Relaxed structures: amorphous Ta66Zr34 oxide

A learned potential made each cell by melting and quenching, and DFT then relaxed it at 0 K.

A cell of the glass, with its volume free (O72Ta20Zr11), relaxed in r2SCAN+rVV10:
103
Lattice="10.9883 0 0 0 10.9883 0 0 0 10.9883" pbc="T T T"
O 8.033 4.434 0.232
O 9.816 9.276 0.232
O 8.183 0.53 0.412
Ta 0.756 9.772 0.613
Zr 1.77 4.792 0.675
Zr 7.275 6.237 0.685
Ta 4.416 10.496 0.688
O 2.679 9.803 0.823
O 6.351 2.539 1.008
O 3.676 1.278 1.097
O 1.679 2.686 1.109
O 9.538 6.634 1.129
O 0.055 0.513 1.33
O 2.646 6.457 1.617
Ta 10.624 2.279 1.735
O 0.012 4.434 1.932
O 7.489 8.921 1.861
O 5.756 0.043 2.042
O 5.554 6.242 1.993
O 4.773 8.832 1.983
O 8.764 2.349 2.098
O 0.546 9.083 2.344
Ta 3.91 7.232 2.713
Ta 9.821 5.683 2.813
O 7.86 6.047 2.812
Zr 2.812 1.916 2.868
Zr 6.489 1.899 2.87
O 2.677 3.916 3.164
Ta 6.385 9.511 3.261
O 0.674 2.095 3.417
O 4.614 1.92 3.617
O 7.522 0.266 3.82
O 6.494 3.761 3.779
Ta 6.227 5.556 3.786
O 2.759 8.387 3.788
O 10.749 6.896 3.855
O 9.313 4.327 4.016
O 4.218 5.7 4.02
O 5.641 7.781 4.107
O 2.186 0.095 4.153
Zr 0.492 8.745 4.246
O 10.519 10.696 4.37
O 4.938 10.27 4.45
Ta 2.711 4.495 4.974
O 7.386 9.103 5.011
Ta 0.607 1.164 5.134
O 0.784 4.414 5.111
Ta 3.325 9.826 5.185
Zr 8.661 10.664 5.387
O 9.988 2.068 5.453
O 6.846 6.058 5.499
O 2.234 2.316 5.593
O 2.501 6.19 5.739
Ta 10.043 4.061 5.803
O 9.877 8.841 5.796
O 1.63 9.008 5.966
O 4.046 3.838 6.205
Ta 6.039 7.951 6.237
O 4.042 8.232 6.219
O 9.398 5.844 6.302
O 8.111 3.695 6.537
O 3.304 0.079 6.725
O 0.423 0.239 6.878
O 7.993 0.842 6.883
Ta 3.707 2.137 7.07
O 5.504 1.513 7.221
Ta 9.788 7.584 7.19
O 5.914 9.544 7.228
Ta 2.433 7.375 7.269
O 7.829 7.68 7.252
O 0.616 6.933 7.372
O 10.806 3.721 7.512
Zr 7.526 5.582 7.465
O 5.625 6.556 7.554
Ta 7.295 2.42 7.745
Ta 1.714 10.692 8.15
O 6.298 4.116 8.21
O 2.295 1.559 8.355
O 2.501 8.99 8.397
O 3.085 6.222 8.567
O 4.017 3.107 8.702
O 10.071 8.533 8.759
Zr 5.962 10.75 8.79
O 9.301 5.978 8.868
O 8.624 2.989 9.042
Zr 4.652 5.093 9.14
O 7.818 10.132 9.149
Zr 10.451 4.101 9.394
O 6.736 1.631 9.497
O 4.134 0.291 9.839
O 1.358 3.571 9.863
O 1.021 10.863 9.863
Zr 2.908 2.295 10.302
O 5.845 6.006 10.32
Ta 10.11 7.331 10.345
O 8.038 7.701 10.447
O 0.282 5.7 10.484
O 5.889 9.7 10.646
O 0.861 8.096 10.676
O 10.065 2.679 10.913
O 3.598 4.216 10.892
Ta 7.965 2.461 10.981
Ta 7.958 9.692 10.97

A cell of the glass, with its volume free (O72Ta20Zr11), relaxed in r2SCAN+rVV10:
103
Lattice="11.0994 0 0 0 11.0994 0 0 0 11.0994" pbc="T T T"
Ta 9.872 1.356 0
Ta 0.544 4.24 0.22
Ta 11.068 9.352 0.183
O 9.444 3.207 0.351
Ta 7.649 4.142 0.431
O 1.741 8.401 0.363
O 2.122 5.162 0.504
O 4.173 3.291 0.839
O 6.053 5.239 0.962
Ta 4.034 5.292 1.003
O 0.591 2.506 1.165
Zr 9.339 6.97 1.326
O 9.708 9.033 1.373
O 3.189 0.944 1.475
O 6.728 2.8 1.5
O 10.89 5.512 1.49
O 4.112 9.187 1.54
O 6.142 0.013 1.583
Ta 5.174 1.649 1.597
O 9.963 0.628 1.849
Ta 1.413 0.9 1.84
O 7.453 7.551 1.882
Zr 6.1 9.204 1.914
O 0.983 10.046 1.964
O 8.27 5.114 2.252
Ta 2.483 8.821 2.276
O 4.873 6.728 2.567
O 3.319 4.742 2.738
Ta 6.712 6.05 2.917
O 2.141 7.123 2.977
O 10.199 7.295 3.283
O 7.721 9.745 3.322
Ta 8.972 0.095 3.415
O 4.942 1.777 3.431
O 7.716 1.465 3.516
Zr 0.511 5.774 3.512
O 1.348 1.283 3.639
O 11.052 3.924 3.751
O 2.743 9.715 3.909
O 5.867 4.626 3.99
O 5.314 9.349 4.032
O 10.293 9.934 4.157
Zr 3.823 5.877 4.295
Zr 6.411 2.718 4.442
O 6.929 7.093 4.459
O 9.931 1.256 4.761
Zr 0.436 2.509 4.942
O 1.964 5.514 4.98
Ta 10.373 8.287 5.051
Zr 7.084 9.005 5.255
O 10.905 6.369 5.417
Ta 3.973 9.373 5.398
O 3.207 7.663 5.633
O 8.013 10.909 5.713
O 5.007 2.371 5.853
O 7.893 2.755 5.954
O 8.836 8.308 6.043
O 0.84 8.53 6.081
O 2.014 2.498 6.194
O 4.14 5.409 6.241
O 3.542 10.996 6.307
O 5.551 8.984 6.527
Ta 9.104 1.09 6.558
Ta 1.434 6.665 6.596
O 10.513 2.607 6.837
Ta 3.668 1.726 6.892
O 1.13 4.948 7.317
O 10.48 11.035 7.338
O 5.983 4.333 7.651
Zr 7.76 3.66 7.825
O 8.921 5.201 7.932
O 3.29 3.487 8.036
O 11.027 7.089 7.984
O 8.082 1.573 8.141
Ta 4.472 5.348 8.07
Zr 0.996 3.217 8.158
O 2.724 6.844 8.308
O 1.985 1.112 8.378
O 4.881 1.589 8.388
O 5.496 6.858 8.536
O 6.757 10.24 8.628
O 8.142 7.731 8.922
Ta 0.519 11.093 8.86
Ta 9.662 6.518 9.075
Ta 6.373 8.482 9.187
O 1.389 9.421 9.209
O 4.303 9.101 9.333
O 10.685 1.791 9.383
Zr 6.61 0.891 9.468
O 10.913 4.821 9.684
Ta 2.9 8.065 9.807
O 7.15 3.363 9.871
Zr 3.765 2.728 9.952
O 4.304 4.706 9.97
O 10.028 10.369 9.995
O 1.777 3.124 10.107
O 5.063 1.25 10.725
O 10.465 7.546 10.652
O 8.123 0.892 10.833
O 8.564 5.756 10.812
O 0.75 0.244 11.035
O 3.818 6.961 11.028
O 6.415 8.728 10.983
